Relaxed point defects in La3SnO6 (R-3)

Each is one defect in a periodic cell, named by the atoms that it adds and removes. Nearby atoms may have rearranged, and its site needn't be the most stable one. Unless it was free, the lattice is the bulk crystal's, which may come from another functional.

Na in place of one La atom (La17NaO36Sn6, charge -2), loosely relaxed in r2SCAN:
60
Lattice="5.1497 -8.9196 0 -5.1497 -8.9196 0 0 0 -11.4401" pbc="T T T"
Sn 0.011 -17.819 -11.438
O -1.203 -13.264 -10.635
O -0.826 -9.563 -10.639
O 1.957 -12.214 -10.449
O 3.466 -8.678 -10.313
O 0.608 -1.631 -10.273
O -3.962 -7.689 -10.249
La 1.062 -8.207 -9.98
La -2.579 -5.692 -9.95
La 1.567 -3.974 -9.936
Sn 0.079 -12.217 -9.311
La 3.582 -10.878 -9.112
La -2.598 -9.303 -9.137
Na -0.889 -15.659 -9.027
O -0.679 -4.373 -8.955
O 1.586 -6.137 -8.925
O -1.09 -7.285 -8.821
O 0.809 -14.071 -8.507
O -2.645 -11.525 -8.407
O 1.649 -9.755 -8.438
Sn -0.043 -5.917 -7.644
O 3.748 -10.777 -6.802
O -3.14 -9.144 -6.681
O -0.695 -16.015 -6.574
O 0.589 -7.48 -6.362
O -1.704 -5.655 -6.374
O 1.039 -4.661 -6.385
La 0.97 -14.244 -6.202
La 1.599 -9.879 -6.179
La -2.571 -11.57 -6.133
Sn -4.981 -8.69 -5.496
La 2.543 -6.328 -5.358
La -1.54 -7.965 -5.321
La -0.96 -3.552 -5.267
O -1.045 -13.246 -5.126
O 1.628 -12.146 -5.11
O -0.646 -10.339 -5.108
O -3.693 -7.036 -4.669
O 2.626 -8.555 -4.608
O 1.026 -2.502 -4.51
Sn -0.008 -11.897 -3.839
O -1.539 -7.993 -3.056
O 2.387 -6.237 -2.983
O -1.066 -3.492 -2.975
O 0.644 -13.458 -2.582
O -1.631 -11.71 -2.496
O 1.035 -10.566 -2.53
La 2.675 -8.604 -2.352
La -3.485 -6.922 -2.307
La 0.917 -2.426 -2.278
Sn 0.368 -5.995 -2.14
La -0.986 -9.554 -1.48
La -1.426 -13.932 -1.418
La 2.468 -12.233 -1.423
O -0.544 -16.256 -1.329
O -3.496 -9.224 -1.302
O 4.077 -10.225 -1.245
O 0.837 -7.769 -1.018
O 1.339 -4.48 -0.913
O -2.327 -5.577 -0.802

Na in place of one La atom (La17NaO36Sn6), loosely relaxed in r2SCAN:
60
Lattice="5.1497 -8.9196 0 -5.1497 -8.9196 0 0 0 -11.4401" pbc="T T T"
Sn 5.132 -8.931 -11.316
O -1.111 -13.171 -10.692
O 1.84 -12.083 -10.597
O -0.676 -10.089 -10.569
O 3.435 -8.815 -10.13
O -4.101 -7.642 -10.077
O 0.656 -1.661 -10.076
La 1.096 -8.337 -9.943
La -2.811 -5.616 -9.917
La 1.687 -3.948 -9.876
Sn -0.002 -11.835 -9.53
La -2.532 -9.271 -9.155
La 3.537 -11.059 -9.118
O -0.711 -4.402 -9.058
Na -1.017 -15.574 -9.005
O -1.112 -7.288 -9.003
O 1.59 -6.17 -9.016
O -1.864 -11.616 -8.494
O 1.131 -10.344 -8.474
O 0.738 -13.439 -8.416
Sn -0.073 -5.943 -7.755
O -2.732 -9.268 -6.872
O 3.558 -10.887 -6.848
O -0.834 -15.739 -6.673
O 0.604 -7.498 -6.454
O 1.016 -4.586 -6.544
O -1.717 -5.68 -6.448
La 0.917 -14.155 -6.205
La 1.549 -9.918 -6.162
La -2.52 -11.506 -6.143
Sn -0.101 -17.505 -5.753
La -1.594 -7.959 -5.338
La 2.458 -6.244 -5.341
La -0.931 -3.576 -5.277
O -1.084 -13.209 -5.081
O -0.614 -10.335 -5.066
O 1.663 -12.139 -5.034
O 2.946 -8.521 -4.684
O -3.859 -7.166 -4.717
O 0.955 -2.36 -4.55
Sn -0.014 -11.899 -3.805
O -1.524 -7.906 -3.022
O 2.092 -6.217 -2.926
O -0.798 -3.929 -2.878
O 0.615 -13.483 -2.595
O 1.073 -10.572 -2.568
O -1.637 -11.673 -2.49
La 2.648 -8.594 -2.311
La -3.551 -6.969 -2.307
La 0.994 -2.402 -2.268
Sn 0.228 -5.853 -1.794
La 2.487 -12.273 -1.468
La -0.924 -9.558 -1.471
La -1.444 -13.917 -1.406
O -0.622 -16.303 -1.24
O 4.116 -10.272 -1.215
O -3.457 -9.196 -1.12
O 0.932 -8.163 -0.802
O 1.456 -4.295 -0.777
O -2.594 -5.57 -0.716

Na in place of one La atom (La17NaO36Sn6, charge -1, atomic moments summing to 0.8 μB), loosely relaxed in r2SCAN:
60
Lattice="5.1497 -8.9196 0 -5.1497 -8.9196 0 0 0 -11.4401" pbc="T T T"
Sn 0.01 -17.815 -11.372
O -1.187 -13.146 -10.729
O 1.888 -12.119 -10.516
O -0.691 -9.917 -10.548
O 3.464 -8.703 -10.224
O -4.017 -7.65 -10.148
O 0.65 -1.621 -10.149
La 1.102 -8.246 -9.951
La -2.704 -5.621 -9.915
La 1.608 -3.96 -9.93
Sn -0.013 -11.954 -9.512
La 3.564 -10.922 -9.099
La -2.572 -9.28 -9.123
Na -0.915 -15.602 -8.987
O 1.61 -6.139 -8.958
O -0.688 -4.376 -9.009
O -1.098 -7.287 -8.916
O 0.696 -13.749 -8.477
O -2.242 -11.569 -8.485
O 1.501 -9.944 -8.453
Sn -0.053 -5.921 -7.699
O 3.73 -10.789 -6.805
O -3.1 -9.178 -6.727
O -0.682 -15.995 -6.588
O 1.046 -4.634 -6.472
O 0.593 -7.482 -6.42
O -1.707 -5.667 -6.427
La 0.965 -14.207 -6.209
La 1.603 -9.891 -6.164
La -2.544 -11.583 -6.144
Sn -4.966 -8.664 -5.511
La 2.528 -6.321 -5.374
La -1.529 -7.975 -5.322
La -0.932 -3.559 -5.28
O -1.051 -13.247 -5.12
O 1.644 -12.139 -5.102
O -0.638 -10.356 -5.133
O -3.678 -7.053 -4.684
O 2.637 -8.529 -4.607
O 1.054 -2.521 -4.517
Sn -0.004 -11.899 -3.842
O -1.552 -8.061 -3.05
O 2.312 -6.245 -2.968
O -1.02 -3.519 -2.97
O 0.646 -13.469 -2.611
O -1.626 -11.696 -2.504
O 1.04 -10.562 -2.546
La 2.685 -8.616 -2.34
La -3.473 -6.948 -2.291
La 0.933 -2.425 -2.279
Sn 0.363 -6.013 -2.043
La -0.966 -9.6 -1.454
La -1.42 -13.933 -1.447
La 2.472 -12.247 -1.442
O -0.548 -16.275 -1.301
O 4.104 -10.233 -1.189
O -3.457 -9.219 -1.179
O 0.842 -7.843 -0.947
O 1.355 -4.468 -0.87
O -2.439 -5.574 -0.736
